Relaxed structures: R-3m Sr2NBr(10-14) on Pnma LaAsTe(001)

2 cells of Sr2NBr(10-14) on 2 of LaAsTe(001), with [1-210] along [100]; the film is strained by +0.7% and −2.5% in the plane and +0.7% along its normal. The learned potential PET-MAD placed the film on the substrate, for up to three pairs of terminations. DFT then relaxed up to 6 Å on each side of the interface, with the rest of the substrate held and the rest of the film rigid, and the same atoms of each slab alone.

The interface (20 As, 14 Br, 20 La, 14 N, 28 Sr and 20 Te atoms), relaxed in r2SCAN+rVV10:
116
Lattice="0 7.8981 0 -8.3667 0 0 0 0 57.6" pbc="T T F"
Te -7.319 3.256 6.506
Te -3.135 3.256 6.506
La -5.221 5.448 7.093
La -1.038 5.448 7.093
As -5.231 0.599 7.728
As -1.048 0.599 7.728
As -7.319 7.234 8.64
As -3.136 7.234 8.64
La -7.321 2.127 9.79
La -3.137 2.127 9.79
Te -5.228 4.531 10.036
Te -1.045 4.531 10.036
Te -5.229 0.729 11.907
Te -1.046 0.729 11.907
La -7.321 6.134 11.854
La -3.138 6.134 11.854
As -7.321 3.251 13.069
As -3.138 3.251 13.069
As -5.229 4.647 13.868
As -1.046 4.647 13.868
Te -7.321 7.169 15.03
Te -3.138 7.169 15.03
La -5.229 1.764 15.083
La -1.046 1.764 15.083
La -5.229 5.713 17.034
La -1.046 5.713 17.034
Te -7.321 3.22 17.087
Te -3.138 3.22 17.087
As -5.229 0.698 18.249
As -1.046 0.698 18.249
As -7.321 7.2 19.048
As -3.138 7.2 19.048
Te -5.229 4.678 20.21
Te -1.046 4.678 20.21
La -7.321 2.185 20.263
La -3.138 2.185 20.263
La -7.321 6.134 22.214
La -3.138 6.134 22.214
Te -5.229 0.729 22.267
Te -1.046 0.729 22.267
As -7.321 3.251 23.429
As -3.138 3.251 23.429
As -5.229 4.647 24.228
As -1.046 4.647 24.228
La -5.229 1.764 25.443
La -1.046 1.764 25.443
Te -7.321 7.169 25.39
Te -3.138 7.169 25.39
Te -7.323 3.323 27.269
Te -3.137 3.242 27.389
La -5.213 5.709 27.428
La -1.066 5.73 27.397
As -5.217 0.619 28.692
As -1.076 0.63 28.717
As -3.16 7.108 29.574
As -7.331 7.156 29.571
La -7.298 2.322 30.214
Te -1.035 4.646 30.502
Te -5.247 4.688 30.599
La -3.191 2.199 30.687
Sr -1.467 7.289 32.591
N -3.082 1.843 32.932
Br -7.262 1.736 33.324
Sr -1.374 3.819 33.504
Sr -4.689 7.601 33.593
Sr -4.759 3.9 33.745
Br -7.271 5.801 33.714
N -2.951 5.75 33.807
Sr -3.124 1.741 36.13
Sr -3.054 5.802 36.217
N -4.766 3.715 36.393
N -4.777 7.769 36.381
Br -0.597 7.765 36.408
Br -0.612 3.733 36.486
Sr -6.493 1.785 36.648
Sr -6.473 5.76 36.679
Sr -4.822 3.775 39.032
Sr -4.822 7.724 39.032
N -6.519 1.791 39.304
Br -2.339 1.793 39.302
N -6.519 5.74 39.304
Br -2.339 5.742 39.302
Sr -8.218 3.754 39.567
Sr -8.218 7.703 39.567
Sr -6.573 1.8 41.936
Sr -6.573 5.75 41.936
N -8.269 3.766 42.208
Br -4.09 3.768 42.205
N -8.269 7.715 42.208
Br -4.09 7.717 42.205
Sr -1.602 1.779 42.471
Sr -1.602 5.728 42.471
Sr -8.323 3.775 44.84
Sr -8.323 7.724 44.84
Br -5.84 1.793 45.109
N -1.653 1.791 45.111
Br -5.84 5.742 45.109
N -1.653 5.74 45.111
Sr -3.352 3.754 45.375
Sr -3.352 7.703 45.375
Sr -1.718 1.787 47.766
Sr -1.718 5.736 47.766
Br -7.623 3.76 48.006
N -3.397 3.761 47.998
Br -7.623 7.709 48.006
N -3.397 7.71 47.998
Sr -5.126 1.783 48.201
Sr -5.126 5.732 48.201
Sr -3.541 3.762 50.62
Sr -3.541 7.711 50.62
N -5.297 1.783 50.677
N -5.297 5.732 50.677
Br -1.051 1.787 51.121
Sr -6.815 3.759 51.101
Br -1.051 5.736 51.121
Sr -6.815 7.708 51.101

The strained slab of R-3m Sr2NBr(10-14) alone (14 Br, 14 N and 28 Sr atoms), relaxed in r2SCAN+rVV10:
56
Lattice="0 7.8981 0 -8.3667 0 0 0 0 32" pbc="T T F"
Br -7.178 1.767 7.061
Sr -1.397 3.743 7.131
Br -7.178 5.716 7.061
Sr -1.397 7.692 7.131
N -2.93 1.767 7.556
Sr -4.681 3.741 7.601
N -2.93 5.716 7.556
Sr -4.681 7.69 7.601
Sr -3.089 1.768 10.014
Sr -3.089 5.717 10.014
N -4.826 3.742 10.205
Br -0.59 3.741 10.177
N -4.826 7.691 10.205
Br -0.59 7.691 10.177
Sr -6.498 1.767 10.446
Sr -6.498 5.716 10.446
Sr -4.858 3.747 12.83
Sr -4.858 7.696 12.83
N -6.555 1.763 13.101
Br -2.375 1.765 13.099
N -6.555 5.712 13.101
Br -2.375 5.714 13.099
Sr -8.254 3.726 13.365
Sr -8.254 7.675 13.365
Sr -6.609 1.772 15.734
Sr -6.609 5.721 15.734
N -8.305 3.738 16.005
Br -4.125 3.74 16.003
N -8.305 7.687 16.005
Br -4.125 7.689 16.003
Sr -1.638 1.751 16.268
Sr -1.638 5.7 16.268
Sr -8.359 3.747 18.637
Sr -8.359 7.696 18.637
Br -5.876 1.765 18.907
N -1.689 1.763 18.909
Br -5.876 5.714 18.907
N -1.689 5.712 18.909
Sr -3.388 3.726 19.172
Sr -3.388 7.675 19.172
Sr -1.754 1.759 21.564
Sr -1.754 5.708 21.564
Br -7.659 3.732 21.804
N -3.433 3.733 21.796
Br -7.659 7.681 21.804
N -3.433 7.682 21.796
Sr -5.162 1.755 21.998
Sr -5.162 5.704 21.998
Sr -3.577 3.734 24.417
Sr -3.577 7.683 24.417
N -5.332 1.755 24.474
N -5.332 5.704 24.474
Br -1.087 1.759 24.919
Sr -6.851 3.731 24.898
Br -1.087 5.708 24.919
Sr -6.851 7.68 24.898
